Relaxed point defects in Pt2Si3 (P63/mmc)

Each is one defect in a periodic cell, named by the atoms that it adds and removes. Nearby atoms may have rearranged, and its site needn't be the most stable one. Unless it was free, the lattice is the bulk crystal's, which may come from another functional.

Ca in place of one Pt atom (CaPt27Si42), relaxed in r2SCAN:
70
Lattice="-9.7744 3.3859 0 1.9549 -10.1578 0 0 0 12.011" pbc="T T T"
Si -7.858 -1.352 0.534
Si 0.041 -9.012 0.598
Si -5.94 -5.635 0.557
Si -2.055 -5.476 0.792
Si -3.974 -2.155 0.798
Si -0.001 -2.13 0.778
Si -5.743 1.336 0.795
Pt -1.738 -7.672 1.643
Pt -4.15 -4.377 1.63
Ca -7.798 -3.792 1.635
Pt -1.967 -0.984 1.643
Pt -7.775 2.431 1.626
Pt -0.125 -4.327 1.706
Pt -5.858 -0.857 1.696
Si -3.827 -6.834 2.96
Si -2.043 -3.421 2.954
Si -3.908 -0.085 3.057
Si 0.005 -0.073 3.108
Si -7.807 -0.081 3.176
Si -0.15 -6.884 3.479
Si -5.691 -3.566 3.492
Pt -7.826 -4.653 4.316
Pt -3.761 -4.739 4.34
Pt -1.931 -1.326 4.337
Pt -7.843 2.11 4.333
Pt -2.04 -8.15 4.352
Pt 0.096 -4.658 4.436
Pt -5.843 -1.344 4.422
Si 0.005 -9.158 5.201
Si -5.837 -5.741 5.179
Si -3.858 -2.394 5.235
Si 0.014 -2.35 5.241
Si -5.935 0.98 5.243
Si -1.861 -5.803 5.259
Si -7.79 -2.351 5.369
Si -1.949 -7.834 6.77
Si -7.791 -4.384 6.798
Si -3.827 -4.438 6.753
Si -5.846 -1.056 6.847
Si -1.938 -1.031 6.764
Si -7.782 2.391 6.757
Si 0.03 -4.391 6.855
Pt 0.033 -8.86 7.604
Pt -5.805 -5.438 7.572
Pt -3.865 -2.138 7.649
Pt 0.045 -2.056 7.634
Pt -5.858 1.278 7.645
Pt -1.914 -5.512 7.677
Pt -7.806 -2.066 7.812
Si -3.95 0.035 8.837
Si -3.857 -6.744 8.913
Si -7.822 0.156 8.897
Si 1.934 -10.135 8.957
Si 0.041 -6.758 9.001
Si -5.897 -3.364 8.976
Si -1.969 -3.347 8.956
Pt -0.106 -9.335 10.234
Pt -5.836 -5.938 10.195
Pt -0.061 -2.382 10.343
Pt -1.953 -5.796 10.374
Pt -3.976 -2.449 10.369
Pt -5.85 1.035 10.353
Pt -7.83 -2.62 10.523
Si -7.848 -4.897 11.148
Si -1.908 -8.006 11.23
Si -3.963 -4.67 11.204
Si -0.062 -4.587 11.211
Si -5.848 -1.178 11.209
Si -7.827 2.085 11.232
Si -2.023 -1.309 11.257

Ca in place of one Si atom (CaPt28Si41), relaxed in r2SCAN:
70
Lattice="-9.7744 3.3859 0 1.9549 -10.1578 0 0 0 12.011" pbc="T T T"
Si -5.977 -5.459 0.692
Si 0.054 -2.195 0.684
Si -3.815 -2.137 0.734
Si -0.082 -8.941 0.844
Si -1.925 -5.476 0.802
Si -7.725 -2.141 0.77
Si -5.929 1.262 0.873
Pt -4.01 -4.371 1.542
Pt -7.944 -4.374 1.646
Pt 0.113 -4.407 1.624
Pt -1.878 -1.116 1.64
Pt -7.923 2.505 1.592
Pt -5.734 -0.995 1.679
Pt -2.03 -7.72 1.787
Si -1.969 -3.356 2.745
Si -5.905 -3.323 2.709
Si -3.809 0.058 2.726
Si -4.008 -6.692 2.868
Si -7.801 -0.132 3.051
Si -7.742 -6.681 3.214
Si -0.021 -6.898 3.26
Pt -3.715 -4.649 4.261
Pt -0.415 -4.643 4.304
Pt -7.779 2.048 4.271
Pt -7.574 -4.405 4.388
Pt -6.115 -1.453 4.397
Pt -1.966 -0.91 4.392
Pt -1.712 -8.38 4.471
Si -3.925 -2.296 5.13
Si -0.138 -2.327 5.083
Si -5.831 0.86 5.145
Si -2.113 -6.119 5.158
Si -5.722 -5.801 5.153
Si -8.19 -2.218 5.286
Si 0.418 -8.964 5.446
Si -7.928 1.846 6.641
Si -0.596 -4.643 6.684
Si -3.985 -4.508 6.651
Si -6.122 -1.259 6.786
Si -2.126 -1.244 6.809
Si -1.885 -8.278 6.866
Ca -7.238 -4.267 7.355
Pt -5.324 -6.293 7.589
Pt -2.341 -6.028 7.564
Pt -0.216 -2.496 7.555
Pt -4.195 -2.346 7.626
Pt -5.921 0.936 7.649
Pt -8.334 -1.767 7.672
Pt 0.115 -9.236 7.785
Si -0.176 -6.77 8.687
Si -9.491 3.246 8.663
Si -3.86 0.022 9.031
Si -1.842 -3.326 9.231
Si -7.754 0.089 9.25
Si -3.854 -6.741 9.461
Si -5.649 -3.185 9.511
Pt -5.871 -5.5 10.263
Pt -1.855 -5.548 10.317
Pt 0.154 -2.058 10.268
Pt -0.136 -8.757 10.432
Pt -7.655 -2.124 10.363
Pt -3.664 -2.13 10.354
Pt -5.769 1.201 10.43
Si -7.876 -4.399 11.209
Si -3.85 -4.44 11.156
Si 0.101 -4.405 11.179
Si -1.78 -0.886 11.192
Si -7.741 2.419 11.211
Si -5.717 -1.041 11.265
Si -1.987 -7.73 11.402
